Relaxed structures: P21/m HfTe3(001) on Fm-3m Cu(100)

3 cells of HfTe3(001) on 10 of Cu(100), with [100] along [01-3]; the film is strained by −4.3% and −4.4% in the plane and +3.0% along its normal. The learned potential PET-MAD placed the film on the substrate, for up to three pairs of terminations. DFT then relaxed up to 6 Å on each side of the interface, with the rest of the substrate held and the rest of the film rigid, and the same atoms of each slab alone.

The interface (70 Cu, 12 Hf and 36 Te atoms), relaxed in r2SCAN+rVV10:
118
Lattice="2.5239 5.0479 0 -10.0957 5.0479 0 0 0 44.8" pbc="T T F"
Cu -2.524 2.523 7.284
Cu 0 2.523 7.284
Cu -7.572 5.047 7.284
Cu -5.048 5.047 7.284
Cu -2.524 5.047 7.284
Cu 0 5.047 7.284
Cu 2.524 5.047 7.284
Cu -7.572 7.571 7.284
Cu -5.048 7.571 7.284
Cu -2.524 7.571 7.284
Cu -1.263 1.261 9.002
Cu -6.311 3.784 9.002
Cu -3.787 3.784 9.002
Cu -1.263 3.784 9.002
Cu 1.261 3.785 9.002
Cu -8.834 6.308 9.002
Cu -6.31 6.308 9.002
Cu -3.787 6.308 9.002
Cu -1.263 6.308 9.002
Cu -6.31 8.832 9.002
Cu 0.001 0.001 10.78
Cu -5.047 2.525 10.78
Cu -2.523 2.525 10.78
Cu 0.001 2.525 10.78
Cu -7.571 5.049 10.78
Cu -5.047 5.049 10.78
Cu -2.523 5.049 10.78
Cu 0.001 5.049 10.78
Cu -7.571 7.573 10.78
Cu -5.047 7.573 10.78
Cu -1.262 1.262 12.534
Cu -6.31 3.786 12.534
Cu -3.786 3.786 12.534
Cu -1.262 3.786 12.534
Cu 1.262 3.786 12.534
Cu -8.834 6.31 12.534
Cu -6.31 6.31 12.534
Cu -3.786 6.31 12.534
Cu -1.262 6.31 12.534
Cu -6.31 8.834 12.534
Cu -5.059 2.531 14.307
Cu -2.524 2.525 14.299
Cu 0.008 2.524 14.305
Cu 0.004 5.047 14.311
Cu -7.574 5.051 14.322
Cu -5.054 5.056 14.304
Cu -2.53 5.054 14.308
Cu -7.566 7.565 14.325
Cu -5.056 7.583 14.323
Cu -7.568 10.091 14.299
Cu -1.248 1.268 16.063
Cu -6.307 3.811 16.118
Cu -3.797 3.783 16.065
Cu -1.261 3.799 16.075
Cu 1.269 3.778 16.09
Cu -8.848 6.296 16.114
Cu -6.307 6.302 16.119
Cu -3.798 6.328 16.083
Cu -1.269 6.311 16.081
Cu -6.318 8.848 16.11
Cu -2.522 2.53 17.787
Cu -0.014 2.548 17.834
Cu -2.526 5.026 17.81
Cu -0.001 5.087 17.811
Cu -7.595 7.549 17.841
Cu -5.037 7.604 17.837
Cu -2.518 7.562 17.836
Cu 2.491 5.032 17.865
Cu -7.578 5.061 17.927
Cu -5.021 5.069 17.859
Te -3.734 4.755 20.276
Te 0.827 5.465 20.317
Te -7.187 6.417 20.349
Te -5.787 8.869 20.285
Te -0.404 2.946 20.385
Te -2.483 7.26 20.411
Hf -2.706 2.588 22.083
Hf -6.051 4.324 22.1
Hf -9.466 5.899 22.095
Te -1.449 5.112 23.248
Te -4.806 6.819 23.246
Te -8.187 8.454 23.246
Te -1.032 1.736 24.293
Te -4.384 3.443 24.293
Te -7.758 5.112 24.297
Hf 0.235 4.271 25.475
Hf -3.13 5.953 25.475
Hf -6.495 7.636 25.475
Te -2.081 3.885 27.232
Te -5.446 5.567 27.232
Te -0.81 6.359 27.192
Te -8.812 7.25 27.232
Te -4.175 8.042 27.192
Te -7.541 9.724 27.192
Te -1.01 1.768 30.66
Te -4.375 3.45 30.66
Te 0.257 4.334 30.699
Te -7.74 5.133 30.66
Te -3.108 6.016 30.699
Te -6.473 7.699 30.699
Hf -0.789 6.425 32.414
Hf -4.154 8.108 32.414
Hf -7.519 9.791 32.414
Te -2.054 3.902 33.613
Te -5.419 5.585 33.613
Te -8.784 7.268 33.613
Te 0.895 5.588 34.65
Te -2.47 7.27 34.65
Te -5.835 8.953 34.65
Hf -0.369 3.06 35.847
Hf -3.734 4.742 35.847
Hf -7.099 6.425 35.847
Te -2.674 2.652 37.59
Te -6.039 4.334 37.59
Te -1.426 5.163 37.559
Te -9.404 6.017 37.59
Te -4.791 6.845 37.559
Te -8.156 8.528 37.559

The strained slab of P21/m HfTe3(001) alone (12 Hf and 36 Te atoms), relaxed in r2SCAN+rVV10:
48
Lattice="2.5239 5.0479 0 -10.0957 5.0479 0 0 0 30.72" pbc="T T F"
Te -0.423 3.022 6.72
Te -3.788 4.709 6.729
Te 0.868 5.568 6.715
Te -7.15 6.396 6.739
Te -2.495 7.255 6.707
Te -5.858 8.943 6.696
Hf -2.723 2.612 8.496
Hf -6.088 4.296 8.496
Hf -9.453 5.978 8.496
Te -1.462 5.136 9.666
Te -4.826 6.819 9.666
Te -8.192 8.502 9.666
Te -1.04 1.772 10.709
Te -4.406 3.454 10.708
Te -7.771 5.137 10.709
Hf 0.222 4.295 11.893
Hf -3.143 5.978 11.893
Hf -6.509 7.66 11.893
Te -2.094 3.909 13.65
Te -5.46 5.592 13.65
Te -0.823 6.383 13.61
Te -8.825 7.274 13.65
Te -4.189 8.066 13.61
Te -7.554 9.749 13.61
Te -1.023 1.792 17.078
Te -4.388 3.475 17.078
Te 0.244 4.358 17.117
Te -7.753 5.158 17.078
Te -3.121 6.041 17.117
Te -6.487 7.723 17.117
Hf -0.802 6.45 18.832
Hf -4.167 8.133 18.832
Hf -7.532 9.815 18.832
Te -2.067 3.927 20.031
Te -5.432 5.609 20.031
Te -8.797 7.292 20.031
Te 0.882 5.612 21.068
Te -2.483 7.295 21.068
Te -5.849 8.977 21.068
Hf -0.382 3.084 22.265
Hf -3.747 4.767 22.265
Hf -7.113 6.45 22.265
Te -2.687 2.676 24.008
Te -6.052 4.359 24.008
Te -1.439 5.187 23.977
Te -9.417 6.042 24.008
Te -4.804 6.87 23.977
Te -8.169 8.552 23.977
